Zn4SiBr4 (P-43m)

This crystal was built from Ca4SiBr4 (P-43m; itself a randomly generated crystal) by replacing Ca by Zn.

PBEsol: plane-wave DFT (our DFT code), gave the structure
HSE06@PBE: hybrid DFT (GPAW), at the PBEsol geometry
PET-OMat-S: machine-learned potential, relaxed for itself
TASK: meta-GGA DFT (GPAW), at the PBEsol geometry

Computing times, on virtual CPUs of a shared Intel Xeon (Granite Rapids) server
Method | k-points | One run
PBEsol (our DFT code) | 4×4×4 | not given
TASK (GPAW) | 4×4×4 | 3.9 min on 2 CPUs
HSE06@PBE (GPAW) | 2×2×2 | 60 s on 2 CPUs
PET-OMat-S | n/a | under 1 s on 1 CPU
One run is the wall time to compute the 9-atom cell from scratch, at fixed geometry with those k-points, plus any analysis of its bands, orbitals and charges, which differs between methods.

A machine-learned potential finds that this structure, once disturbed, distorts and gains at least 259 meV per atom. The formation energy's elemental references include the Br2 molecule.

Property | Method and value
Band gap (eV) | PBEsol gives 0.14, HSE06@PBE gives 1.11, TASK gives 1.85
Formation energy (eV/atom) | PBEsol gives −0.212, PET-OMat-S gives −0.272
Volume per atom (Å³) | PBEsol gives 25.97, PET-OMat-S gives 27.68
Harmonic-mean electron mass (m_e) | TASK gives 0.225
Highest TO phonon at Γ (cm⁻¹) | PBEsol gives 294, PET-OMat-S gives 283

The PBEsol gap is so narrow that the bands may be crossed or inverted. mBJ in the program VASP has no result, as it failed a test of convergence.

At 0 K, PBEsol finds it unstable, with imaginary vibration at the zone centre (down to 131i cm⁻¹).

The crystal is cubic (P-43m). Its primitive cell in extended XYZ format, in Å:
9
Lattice="6.1602 0 0 0 6.1602 0 0 0 6.1602" pbc="T T T"
Si 3.08 3.08 3.08
Zn 1.652 4.508 1.652
Zn 4.508 1.652 1.652
Zn 4.508 4.508 4.508
Zn 1.652 1.652 4.508
Br 0 0 0
Br 0 3.08 0
Br 3.08 0 0
Br 0 0 3.08

Zn has 4 Br at 2.74 to 2.86 and 1 Si at 2.47 Å.